Relaxed surfaces of CdSb2 (P21/c)

Miller indices refer to the conventional cell with roughly a = 10.7 Å, b = 8.9 Å, c = 9.1 Å, beta = 102.3°. A slab's termination, or an adsorbate's site, needn't be the most stable one. Unless it was free, the lattice is the bulk crystal's, which may come from another functional.

A (100) slab (8 Cd and 16 Sb atoms), relaxed in r2SCAN+rVV10:
24
Lattice="8.7891 0 0 0 9.2104 0 0 0 22.4792" pbc="T T F"
Sb 0.49 1.227 6.984
Sb 3.904 5.833 6.984
Cd 3.203 1.143 7.679
Cd 1.191 5.749 7.679
Sb 4.435 3.543 8.578
Sb 8.748 8.148 8.578
Sb 0.111 3.382 8.793
Sb 4.284 7.987 8.793
Cd 6.576 3.573 10.425
Cd 6.607 8.178 10.425
Sb 2.364 3.354 10.501
Sb 2.03 7.959 10.501
Sb 6.425 1.254 11.978
Sb 6.759 5.86 11.978
Cd 2.213 1.036 12.055
Cd 2.182 5.641 12.055
Sb 8.678 1.226 13.686
Sb 4.505 5.832 13.686
Sb 4.354 1.065 13.901
Sb 0.041 5.67 13.901
Cd 5.586 3.465 14.8
Cd 7.598 8.07 14.8
Sb 8.299 3.381 15.495
Sb 4.885 7.986 15.495

A (110) slab (16 Cd and 32 Sb atoms), relaxed in r2SCAN+rVV10:
48
Lattice="9.2104 0 0 -2.3009 13.6437 0 0 0 25.519" pbc="T T F"
Sb -1.106 12.225 7.071
Sb 5.861 7.023 7.49
Sb 1.023 7.285 7.508
Sb 8.17 0.19 7.705
Cd 3.442 3.019 7.839
Cd 8.155 2.965 7.79
Sb 3.35 0.229 7.867
Sb 1.171 4.535 8.026
Cd 3.453 12.427 8.023
Sb 5.813 4.321 8.284
Cd 3.475 7.509 8.999
Sb -1.207 7.769 9.202
Cd -1.18 10.591 9.39
Sb 3.515 10.289 9.816
Sb 8.006 0.376 10.539
Sb 3.376 0.208 10.696
Sb 1.15 4.298 10.866
Sb 5.753 4.325 11.108
Sb 1.112 11.073 11.116
Sb 5.833 11.273 11.137
Sb 3.418 5.897 11.404
Cd 8.1 5.987 11.393
Cd 1.093 1.545 11.584
Cd 5.665 1.528 11.552
Cd 1.214 11.077 13.935
Cd 5.853 11.094 13.967
Cd 3.418 6.635 14.126
Sb -1.11 6.725 14.115
Sb 5.685 1.349 14.382
Sb 1.195 1.549 14.403
Sb 5.765 8.297 14.411
Sb 1.158 8.324 14.653
Sb -1.068 12.414 14.823
Sb 3.512 12.246 14.98
Sb 8.003 2.333 15.703
Cd 3.487 2.031 16.129
Sb 3.514 4.853 16.317
Cd 8.043 5.113 16.52
Sb 5.705 8.301 17.235
Cd 8.065 0.195 17.496
Sb 1.137 8.087 17.493
Cd -1.134 9.603 17.68
Cd 3.363 9.657 17.729
Sb -1.042 12.393 17.652
Sb 3.348 12.432 17.814
Sb 1.284 5.337 18.011
Sb 5.657 5.599 18.029
Sb 3.413 0.397 18.448

A (010) slab (16 Cd and 32 Sb atoms), relaxed in r2SCAN+rVV10:
48
Lattice="9.2104 0 0 -2.3009 10.4356 0 0 0 31.9169" pbc="T T F"
Sb 3.226 2.739 6.916
Sb 8.272 2.512 7.076
Sb 1.08 4.391 7.776
Cd 5.763 3.512 7.935
Sb 3.467 0.888 9.036
Sb 8.151 0.898 9.397
Cd -1.032 9.937 9.892
Cd 3.456 10.075 9.874
Cd 1.185 4.092 10.54
Sb 5.71 4.057 10.821
Sb 3.425 2.492 11.397
Sb 8.073 2.693 11.579
Sb -1.153 7.777 11.621
Sb 3.485 7.97 11.714
Sb 1.217 6.368 12.259
Cd 5.711 6.324 12.483
Cd 3.396 0.814 13.684
Cd 8.005 0.844 13.709
Sb -1.209 9.701 13.681
Sb 3.416 9.725 13.914
Cd 1.14 6.426 15.087
Sb 5.784 6.393 15.316
Sb 3.454 2.585 15.913
Sb -1.138 7.957 15.882
Sb 8.048 2.478 16.035
Sb 3.456 7.851 16.004
Sb 1.126 4.043 16.601
Cd 5.77 4.01 16.83
Sb 3.494 0.71 18.003
Sb 8.118 0.735 18.236
Cd -1.096 9.592 18.208
Cd 3.513 9.621 18.233
Cd 1.199 4.111 19.434
Sb 5.693 4.068 19.658
Sb 3.424 2.465 20.203
Sb 8.062 2.658 20.296
Sb -1.164 7.743 20.338
Sb 3.485 7.944 20.52
Sb 1.2 6.379 21.096
Cd 5.725 6.344 21.377
Cd 3.453 0.36 22.043
Cd 7.942 0.499 22.025
Sb -1.242 9.538 22.52
Sb 3.443 9.548 22.881
Cd 1.147 6.924 23.982
Sb 5.83 6.045 24.141
Sb -1.362 7.924 24.841
Sb 3.683 7.696 25.001

A (210) slab (24 Cd and 48 Sb atoms), relaxed in r2SCAN+rVV10 with the first 40 atoms held:
72
Lattice="9.2104 0 0 -2.3009 20.4424 0 0 0 29.6348" pbc="T T F"
Sb -1.125 15.594 11.677
Cd 3.44 15.362 11.8
Sb -1.173 10.61 11.889
Cd 3.473 10.391 12.034
Cd 1.135 3.852 12.155
Cd 5.74 3.857 12.153
Sb 1.125 6.674 12.43
Sb 5.779 6.661 12.537
Sb 5.739 16.878 12.611
Sb 1.183 16.865 12.718
Cd 1.173 19.687 12.993
Cd 5.778 19.683 12.995
Cd -1.165 13.149 13.114
Cd 8.078 8.177 13.348
Sb 3.48 12.93 13.259
Sb 3.432 7.945 13.471
Sb 1.169 0.091 14.284
Sb 3.473 20.411 14.357
Sb 5.73 2.747 14.762
Sb 1.174 2.847 14.802
Sb 1.134 13.135 14.833
Sb 5.788 13.235 14.873
Sb 5.744 16.014 15.278
Sb 1.139 15.89 15.351
Sb 8.086 8.036 16.163
Cd 3.44 7.805 16.287
Sb 8.038 3.052 16.376
Cd 3.473 2.833 16.521
Cd -1.166 16.737 16.642
Cd 3.439 16.741 16.639
Sb -1.176 19.559 16.917
Sb 3.478 19.546 17.024
Sb 5.739 9.321 17.098
Sb 1.183 9.307 17.204
Cd 1.173 12.13 17.479
Cd 5.778 12.125 17.482
Cd 8.045 5.591 17.601
Sb 3.48 5.372 17.745
Cd 8.078 0.62 17.835
Sb 3.432 0.388 17.958
Sb 1.239 2.736 6.887
Cd 5.802 2.414 7.871
Sb 8.163 3.974 8.038
Sb 3.439 3.939 8.21
Sb 3.529 20.182 8.657
Cd 1.182 0.73 8.856
Cd 8.119 6.574 9.046
Cd 3.437 6.575 9.097
Sb 1.17 7.882 9.845
Sb 5.778 7.718 9.91
Sb 5.755 10.51 10.204
Sb 3.553 0.171 10.314
Sb 1.15 10.643 10.262
Sb 8.035 0.31 10.359
Sb 8.045 3.115 10.747
Sb 3.443 2.939 10.867
Sb -1.135 13.043 18.768
Sb 3.473 12.866 18.888
Sb 3.483 15.672 19.276
Sb -1.245 15.811 19.321
Sb 1.157 5.339 19.373
Sb 5.763 5.471 19.43
Sb 5.74 8.263 19.725
Sb 1.137 8.1 19.79
Cd 8.081 9.407 20.538
Cd 3.399 9.407 20.588
Cd 1.126 15.252 20.779
Sb 5.688 16.242 20.978
Sb -1.132 12.043 21.425
Sb 3.355 12.008 21.597
Cd 5.716 13.568 21.764
Sb 1.068 13.246 22.748
